Relaxed structures: Fm-3m NdSe(100) on I4/mmm ZrAl3(001)

8 cells of NdSe(100) on 9 of ZrAl3(001), with [010] along [010]; the film is strained by +0.6% and +0.6% in the plane and +0.1% along its normal. The learned potential PET-MAD placed the film on the substrate, for up to three pairs of terminations. DFT then relaxed up to 6 Å on each side of the interface, with the rest of the substrate held and the rest of the film rigid, and the same atoms of each slab alone.

The interface (108 Al, 32 Nd, 32 Se and 36 Zr atoms), relaxed in r2SCAN+rVV10:
208
Lattice="11.9819 0 0 0 11.9819 0 0 0 40.96" pbc="T T F"
Al 1.994 1.998 6.695
Al 5.988 1.998 6.695
Al 9.982 1.998 6.695
Al 1.994 5.992 6.695
Al 5.988 5.992 6.695
Al 9.982 5.992 6.695
Al 1.994 9.986 6.695
Al 5.988 9.986 6.695
Al 9.982 9.986 6.695
Zr 3.993 3.992 6.867
Zr 7.986 3.992 6.867
Zr 11.98 3.992 6.867
Zr 3.993 7.986 6.867
Zr 7.986 7.986 6.867
Zr 11.98 7.986 6.867
Zr 3.993 11.98 6.867
Zr 7.986 11.98 6.867
Zr 11.98 11.98 6.867
Al 1.998 0.001 8.822
Al 5.992 0.001 8.822
Al 9.986 0.001 8.822
Al 0 1.996 8.822
Al 3.994 1.996 8.822
Al 7.988 1.996 8.822
Al 1.998 3.995 8.822
Al 5.992 3.995 8.822
Al 9.986 3.995 8.822
Al 0 5.99 8.822
Al 3.994 5.99 8.822
Al 7.988 5.99 8.822
Al 1.998 7.989 8.822
Al 5.992 7.989 8.822
Al 9.986 7.989 8.822
Al 0 9.984 8.822
Al 3.994 9.984 8.822
Al 7.988 9.984 8.822
Zr 0.004 3.992 10.838
Zr 3.998 3.992 10.838
Zr 7.992 3.992 10.838
Zr 0.004 7.986 10.838
Zr 3.998 7.986 10.838
Zr 7.992 7.986 10.838
Zr 0.004 11.98 10.838
Zr 3.998 11.98 10.838
Zr 7.992 11.98 10.838
Al 2 1.995 11.007
Al 5.994 1.995 11.007
Al 9.988 1.995 11.007
Al 2 5.989 11.007
Al 5.994 5.989 11.007
Al 9.988 5.989 11.007
Al 2 9.983 11.007
Al 5.994 9.983 11.007
Al 9.988 9.983 11.007
Al 1.997 0 13.097
Al 5.991 0 13.097
Al 9.985 0 13.097
Al 0 1.997 13.097
Al 3.994 1.997 13.097
Al 7.988 1.997 13.097
Al 1.997 3.994 13.097
Al 5.991 3.994 13.097
Al 9.985 3.994 13.097
Al 0 5.991 13.097
Al 3.994 5.991 13.097
Al 7.988 5.991 13.097
Al 1.997 7.988 13.097
Al 5.991 7.988 13.097
Al 9.985 7.988 13.097
Al 0 9.985 13.097
Al 3.994 9.985 13.097
Al 7.988 9.985 13.097
Al 0 0 15.239
Al 3.994 0 15.239
Al 7.988 0 15.239
Al 0 3.994 15.239
Al 3.994 3.994 15.239
Al 7.988 3.994 15.239
Al 0 7.988 15.239
Al 3.994 7.988 15.239
Al 7.988 7.988 15.239
Zr 1.997 1.997 15.351
Zr 5.991 1.997 15.351
Zr 9.985 1.997 15.351
Zr 1.997 5.991 15.351
Zr 5.991 5.991 15.351
Zr 9.985 5.991 15.351
Zr 1.997 9.985 15.351
Zr 5.991 9.985 15.351
Zr 9.985 9.985 15.351
Al 1.998 -0.001 17.379
Al 3.998 1.999 17.383
Al 7.989 1.988 17.404
Al 11.979 1.999 17.382
Al 1.997 4.003 17.385
Al 5.987 3.994 17.388
Al 9.99 3.994 17.387
Al 0.008 5.996 17.392
Al 3.987 5.997 17.393
Al 7.988 6.004 17.384
Al 1.998 7.981 17.398
Al 5.993 8 17.402
Al 9.983 7.999 17.399
Al 4.004 9.982 17.402
Al 7.988 9.992 17.42
Al 11.974 9.982 17.4
Al 6.002 11.978 17.412
Al 9.974 11.979 17.411
Zr 1.997 2.022 19.428
Zr 5.99 2.013 19.425
Zr 9.99 2.013 19.424
Zr 1.997 5.989 19.435
Zr 5.964 5.984 19.429
Zr 10.013 5.984 19.429
Zr 1.997 9.963 19.413
Al -0.001 4 19.543
Al 3.997 4 19.546
Zr 5.982 9.997 19.496
Zr 9.997 9.999 19.487
Al 7.99 0.015 19.625
Al 7.988 3.989 19.56
Al 0.005 7.995 19.588
Al 3.99 7.994 19.593
Al 7.988 8.002 19.561
Al 4.001 11.979 19.552
Al 11.977 11.979 19.551
Al 1.999 0.007 21.46
Al 7.99 5.999 21.468
Al 0.034 1.955 21.571
Al 3.964 1.957 21.567
Al 2.002 3.961 21.614
Al 6.041 7.926 21.643
Al 9.938 7.932 21.624
Al 7.994 1.984 21.721
Al 6.045 4.025 21.678
Al 9.93 4.028 21.665
Al 4.008 6.022 21.684
Al 11.965 6.024 21.677
Al 1.999 7.993 21.701
Al 0.072 10.022 21.724
Al 3.917 10.023 21.725
Al 7.997 10.016 21.729
Al 6.025 0.072 21.759
Al 9.953 0.066 21.757
Nd 1.967 5.643 24.248
Nd 5.022 2.582 24.377
Nd 10.882 2.572 24.359
Nd 4.898 8.58 24.436
Nd 11.009 8.588 24.433
Nd 1.963 11.51 24.443
Nd 7.96 11.658 24.42
Nd 7.948 5.562 24.461
Se 1.962 2.583 24.938
Se 4.945 5.584 25.006
Se 10.957 5.584 24.996
Se 7.955 8.576 25.014
Se 4.942 11.579 25.033
Se 10.969 11.579 25.036
Se 7.955 2.631 25.072
Se 1.962 8.548 25.07
Se 4.956 2.598 27.789
Se 10.952 2.599 27.787
Se 1.963 5.585 27.787
Se 7.954 5.598 27.8
Se 4.961 8.588 27.806
Se 10.948 8.588 27.805
Se 1.964 11.582 27.796
Se 7.955 11.586 27.81
Nd 1.963 2.597 27.876
Nd 4.955 5.594 27.918
Nd 10.953 5.594 27.912
Nd 7.954 8.602 27.899
Nd 4.97 11.583 27.925
Nd 10.94 11.584 27.928
Nd 7.955 2.592 27.955
Nd 1.964 8.58 27.956
Se 1.962 2.599 30.849
Se 7.953 2.599 30.849
Se 4.957 5.594 30.849
Se 10.948 5.594 30.849
Se 1.962 8.59 30.849
Se 7.953 8.59 30.849
Se 4.957 11.585 30.849
Se 10.948 11.585 30.849
Nd 4.958 2.599 30.89
Nd 10.949 2.599 30.89
Nd 1.963 5.595 30.89
Nd 7.954 5.595 30.89
Nd 4.958 8.59 30.89
Nd 10.949 8.59 30.89
Nd 1.963 11.586 30.89
Nd 7.954 11.586 30.89
Nd 1.958 2.604 33.757
Nd 7.949 2.604 33.757
Nd 4.954 5.599 33.757
Nd 10.945 5.599 33.757
Nd 1.958 8.594 33.757
Nd 7.949 8.594 33.757
Nd 4.954 11.59 33.757
Nd 10.945 11.59 33.757
Se 4.955 2.604 34.072
Se 10.946 2.604 34.072
Se 1.959 5.599 34.072
Se 7.95 5.599 34.072
Se 4.955 8.595 34.072
Se 10.946 8.595 34.072
Se 1.959 11.59 34.072
Se 7.95 11.59 34.072

The strained slab of Fm-3m NdSe(100) alone (32 Nd and 32 Se atoms), relaxed in r2SCAN+rVV10:
64
Lattice="11.9819 0 0 0 11.9819 0 0 0 23.04" pbc="T T F"
Se 1.965 2.618 6.901
Se 7.956 2.618 6.9
Se 4.96 5.613 6.901
Se 10.951 5.613 6.901
Se 1.965 8.609 6.9
Se 7.956 8.609 6.901
Se 4.96 11.604 6.9
Se 10.951 11.604 6.901
Nd 4.961 2.618 7.262
Nd 10.951 2.618 7.262
Nd 1.965 5.614 7.262
Nd 7.956 5.613 7.262
Nd 4.96 8.609 7.262
Nd 10.952 8.609 7.262
Nd 1.965 11.604 7.262
Nd 7.956 11.605 7.262
Nd 1.966 2.615 9.961
Nd 7.957 2.615 9.96
Nd 4.961 5.611 9.961
Nd 10.952 5.61 9.961
Nd 1.966 8.606 9.96
Nd 7.957 8.606 9.961
Nd 4.961 11.601 9.96
Nd 10.953 11.601 9.961
Se 4.962 2.615 10.119
Se 10.953 2.615 10.119
Se 1.966 5.61 10.119
Se 7.957 5.61 10.119
Se 4.962 8.606 10.119
Se 10.953 8.606 10.119
Se 1.966 11.601 10.119
Se 7.957 11.601 10.119
Se 1.967 2.611 13.013
Se 7.958 2.611 13.013
Se 4.963 5.606 13.013
Se 10.954 5.606 13.013
Se 1.967 8.602 13.013
Se 7.958 8.602 13.013
Se 4.963 11.597 13.013
Se 10.954 11.597 13.013
Nd 4.963 2.611 13.055
Nd 10.954 2.611 13.055
Nd 1.968 5.607 13.055
Nd 7.959 5.607 13.055
Nd 4.963 8.603 13.055
Nd 10.954 8.603 13.055
Nd 1.968 11.598 13.055
Nd 7.959 11.598 13.055
Nd 1.964 2.616 15.921
Nd 7.955 2.616 15.921
Nd 4.959 5.611 15.921
Nd 10.95 5.611 15.921
Nd 1.964 8.607 15.921
Nd 7.955 8.607 15.921
Nd 4.959 11.602 15.921
Nd 10.95 11.602 15.921
Se 4.96 2.616 16.237
Se 10.951 2.616 16.237
Se 1.965 5.611 16.237
Se 7.956 5.611 16.237
Se 4.96 8.607 16.237
Se 10.951 8.607 16.237
Se 1.965 11.602 16.237
Se 7.956 11.602 16.237

The interface (108 Al, 32 Nd, 32 Se and 36 Zr atoms), relaxed in r2SCAN+rVV10:
208
Lattice="11.9819 0 0 0 11.9819 0 0 0 40.32" pbc="T T F"
Al 1.994 -0.001 6.636
Al 5.988 -0.001 6.636
Al 9.982 -0.001 6.636
Al 3.988 1.996 6.634
Al 7.982 1.996 6.634
Al 11.976 1.996 6.634
Al 1.994 3.993 6.636
Al 5.988 3.993 6.636
Al 9.982 3.993 6.636
Al 3.988 5.99 6.634
Al 7.982 5.99 6.634
Al 11.976 5.99 6.634
Al 1.994 7.987 6.636
Al 5.988 7.987 6.636
Al 9.982 7.987 6.636
Al 3.988 9.984 6.634
Al 7.982 9.984 6.634
Al 11.976 9.984 6.634
Al 3.989 0 8.739
Al 7.983 0 8.739
Al 11.977 0 8.739
Al 3.989 3.994 8.739
Al 7.983 3.994 8.739
Al 11.977 3.994 8.739
Al 3.989 7.988 8.739
Al 7.983 7.988 8.739
Al 11.977 7.988 8.739
Zr 1.993 1.996 8.835
Zr 5.987 1.996 8.835
Zr 9.981 1.996 8.835
Zr 1.993 5.99 8.835
Zr 5.987 5.99 8.835
Zr 9.981 5.99 8.835
Zr 1.993 9.984 8.835
Zr 5.987 9.984 8.835
Zr 9.981 9.984 8.835
Al 1.994 0 10.868
Al 5.988 0 10.868
Al 9.981 0 10.868
Al 3.991 1.997 10.869
Al 7.985 1.997 10.869
Al 11.978 1.997 10.869
Al 1.994 3.994 10.868
Al 5.988 3.994 10.868
Al 9.981 3.994 10.868
Al 3.991 5.99 10.869
Al 7.985 5.99 10.869
Al 11.978 5.99 10.869
Al 1.994 7.988 10.868
Al 5.988 7.988 10.868
Al 9.981 7.988 10.868
Al 3.991 9.985 10.869
Al 7.985 9.985 10.869
Al 11.978 9.985 10.869
Zr 1.997 1.997 12.887
Zr 5.991 1.997 12.887
Zr 9.985 1.997 12.887
Zr 1.997 5.991 12.887
Zr 5.991 5.991 12.887
Zr 9.985 5.991 12.887
Zr 1.997 9.985 12.887
Zr 5.991 9.985 12.887
Zr 9.985 9.985 12.887
Al 0 0 12.999
Al 3.994 0 12.999
Al 7.988 0 12.999
Al 0 3.994 12.999
Al 3.994 3.994 12.999
Al 7.988 3.994 12.999
Al 0 7.988 12.999
Al 3.994 7.988 12.999
Al 7.988 7.988 12.999
Al 1.997 0 15.141
Al 5.991 0 15.141
Al 9.985 0 15.141
Al 0 1.997 15.141
Al 3.994 1.997 15.141
Al 7.988 1.997 15.141
Al 1.997 3.994 15.141
Al 5.991 3.994 15.141
Al 9.985 3.994 15.141
Al 0 5.991 15.141
Al 3.994 5.991 15.141
Al 7.988 5.991 15.141
Al 1.997 7.988 15.141
Al 5.991 7.988 15.141
Al 9.985 7.988 15.141
Al 0 9.985 15.141
Al 3.994 9.985 15.141
Al 7.988 9.985 15.141
Al 2 1.997 17.274
Al 5.991 1.997 17.253
Al 9.982 1.997 17.275
Al 1.996 5.992 17.254
Al 5.991 5.988 17.274
Al 9.986 5.992 17.254
Al 1.996 9.984 17.254
Al 5.991 9.988 17.274
Al 9.986 9.984 17.254
Zr 3.999 0.005 17.389
Zr 7.983 0.005 17.389
Zr 0 4.006 17.393
Zr 3.999 3.989 17.389
Zr 7.983 3.99 17.389
Zr 0 7.988 17.405
Zr 3.982 7.988 17.394
Zr 8 7.988 17.394
Zr 0 11.97 17.394
Al 0 1.998 19.365
Al 2.015 4.011 19.418
Al 9.967 4.01 19.418
Al 3.977 5.973 19.418
Al 8.004 5.973 19.418
Al 5.991 7.989 19.365
Al 3.978 10.004 19.419
Al 8.004 10.003 19.419
Al 2.015 11.966 19.419
Al 9.967 11.966 19.418
Al 5.991 0.042 19.469
Al 4.036 1.997 19.469
Al 7.946 1.997 19.469
Al 5.991 3.952 19.468
Al 0 6.021 19.469
Al 1.967 7.988 19.469
Al 10.015 7.988 19.469
Al 0 9.955 19.469
Al 2.032 1.998 21.32
Al 9.95 1.998 21.32
Al 5.991 5.956 21.32
Al 5.991 10.021 21.322
Zr 0 0.06 21.352
Zr 0 3.935 21.354
Zr 4.053 7.988 21.353
Zr 7.928 7.988 21.354
Zr 3.952 4.037 21.533
Zr 8.03 4.037 21.533
Zr 3.952 11.94 21.535
Zr 8.031 11.94 21.535
Al 1.965 6.023 21.576
Al 10.017 6.024 21.576
Al 1.965 9.954 21.575
Al 10.017 9.953 21.575
Zr 0 7.988 21.679
Al 5.991 1.998 22.11
Nd 3.005 2.001 24.305
Nd 8.977 2.002 24.305
Nd 5.991 4.988 24.305
Nd 5.99 10.998 24.306
Nd 0 5.091 24.366
Nd 2.902 7.994 24.365
Nd 9.081 7.994 24.366
Nd 0 10.894 24.365
Se 0 2.003 24.49
Se 0 7.993 24.512
Se 5.992 7.992 24.49
Se 3.033 4.96 24.56
Se 8.949 4.96 24.561
Se 3.033 11.026 24.559
Se 8.948 11.026 24.559
Se 5.991 2.002 24.831
Se 2.986 2.003 27.446
Se 8.996 2.003 27.446
Se 0 4.986 27.442
Se 5.991 5.008 27.446
Se 3.009 7.994 27.442
Se 8.972 7.995 27.442
Se 0 11.005 27.442
Se 5.991 10.98 27.446
Nd 0 2.004 27.479
Nd 3.006 4.99 27.516
Nd 8.977 4.989 27.516
Nd 0 7.995 27.456
Nd 5.991 7.994 27.479
Nd 3.005 10.999 27.516
Nd 8.977 11 27.516
Nd 5.991 2.003 27.629
Se 5.989 2.005 30.45
Se 11.98 2.005 30.45
Se 2.994 5 30.45
Se 8.985 5 30.45
Se 5.989 7.996 30.45
Se 11.98 7.996 30.45
Se 2.994 10.992 30.45
Se 8.985 10.992 30.45
Nd 2.995 2.006 30.491
Nd 8.986 2.006 30.491
Nd -0.001 5.001 30.491
Nd 5.99 5.001 30.491
Nd 2.995 7.997 30.491
Nd 8.986 7.997 30.491
Nd -0.001 10.992 30.491
Nd 5.99 10.992 30.491
Nd 5.986 2.01 33.358
Nd 11.977 2.01 33.358
Nd 2.991 5.005 33.358
Nd 8.982 5.005 33.358
Nd 5.986 8.001 33.358
Nd 11.977 8.001 33.358
Nd 2.991 10.996 33.358
Nd 8.982 10.996 33.358
Se 2.991 2.01 33.673
Se 8.982 2.01 33.673
Se 5.987 5.005 33.673
Se 11.978 5.005 33.673
Se 2.991 8.001 33.673
Se 8.982 8.001 33.673
Se 5.987 10.996 33.673
Se 11.978 10.996 33.673
